Relaxed surfaces of Na3VO4 (I-42m)

Miller indices refer to the conventional cell with roughly a = 4.9 Å, c = 9.8 Å. A slab's termination, or an adsorbate's site, needn't be the most stable one. Unless it was free, the lattice is the bulk crystal's, which may come from another functional.

A (112) slab (12 Na, 16 O and 4 V atoms), relaxed in r2SCAN with the first 12 atoms held:
32
Lattice="5.9041 0 0 0 7.0519 0 0 0 25.6094" pbc="T T F"
Na 1.693 0 11.955
Na 4.645 1.763 11.955
V 1.693 3.526 11.955
Na 4.645 5.289 11.955
O 2.483 2.119 12.543
O 0.062 3.526 12.495
O 2.483 4.933 12.543
O 5.541 0 13.066
V 5.491 0 14.783
Na 2.539 1.763 14.783
Na 5.491 3.526 14.783
Na 2.539 5.289 14.783
O 3.805 0 7.533
V 3.899 0 9.161
Na 0.977 1.666 9.172
Na 0.977 5.386 9.172
Na 3.89 3.526 9.369
O 4.736 1.45 9.699
O 4.736 5.602 9.699
O 2.28 0 9.804
O 1.754 3.526 10.222
O 3.862 0 15.333
O 0.375 1.391 15.402
O 0.375 5.661 15.402
O 3.488 3.526 15.807
V 3.088 3.526 17.493
Na 3.244 0 17.552
Na 5.857 1.943 17.556
Na 5.857 5.109 17.556
O 1.396 3.526 17.663
O 3.749 2.087 18.15
O 3.749 4.965 18.15

A (213) slab (18 Na, 24 O and 6 V atoms), relaxed in r2SCAN with the first 19 atoms held:
48
Lattice="5.9041 0 0 2.1057 10.9493 0 0 0 26.5173" pbc="T T F"
O 4.589 4.571 11.095
Na 6.75 7.785 11.345
O 2.168 5.943 11.411
O 4.589 7.289 11.822
Na 3.798 9.488 11.801
Na 4.645 0.242 12.256
V 1.693 1.945 12.711
O 2.483 0.434 12.916
O 7.646 9.201 12.874
O 5.966 1.806 13.233
Na 4.645 3.648 13.167
O 2.483 3.152 13.643
Na 1.693 5.352 13.622
Na 4.645 7.055 14.077
V 1.693 8.758 14.533
O 5.541 5.065 14.696
O 2.483 7.247 14.738
Na 4.645 10.461 14.988
O 5.966 8.618 15.054
O 5.35 9.626 7.426
Na 5.766 7.423 8.162
Na 3.204 8.73 8.665
V 5.908 10.182 8.916
O 4.583 0.782 9.048
O 3.927 6.609 9.232
O 7 8.93 9.428
Na 0.875 0.873 9.556
O 4.483 10.192 9.871
Na 3.762 2.637 10.113
Na 0.844 4.354 10.766
V 3.805 6.106 10.879
O 1.717 2.365 10.991
O 2.483 9.929 15.451
Na 2.31 2.869 16.046
Na 5.537 0.937 16.408
V 5.257 4.699 16.362
O 3.168 0.869 16.637
O 3.587 4.587 16.628
O 6.038 3.213 16.731
Na 2.133 6.196 16.727
Na 5.391 8.143 17.204
O 5.906 5.97 17.308
V 2.816 0.489 18.289
O 1.127 0.741 18.605
O 5.423 9.824 18.587
Na 5.728 2.613 18.864
O 3.86 1.424 19.253
Na 7.413 10.564 19.477
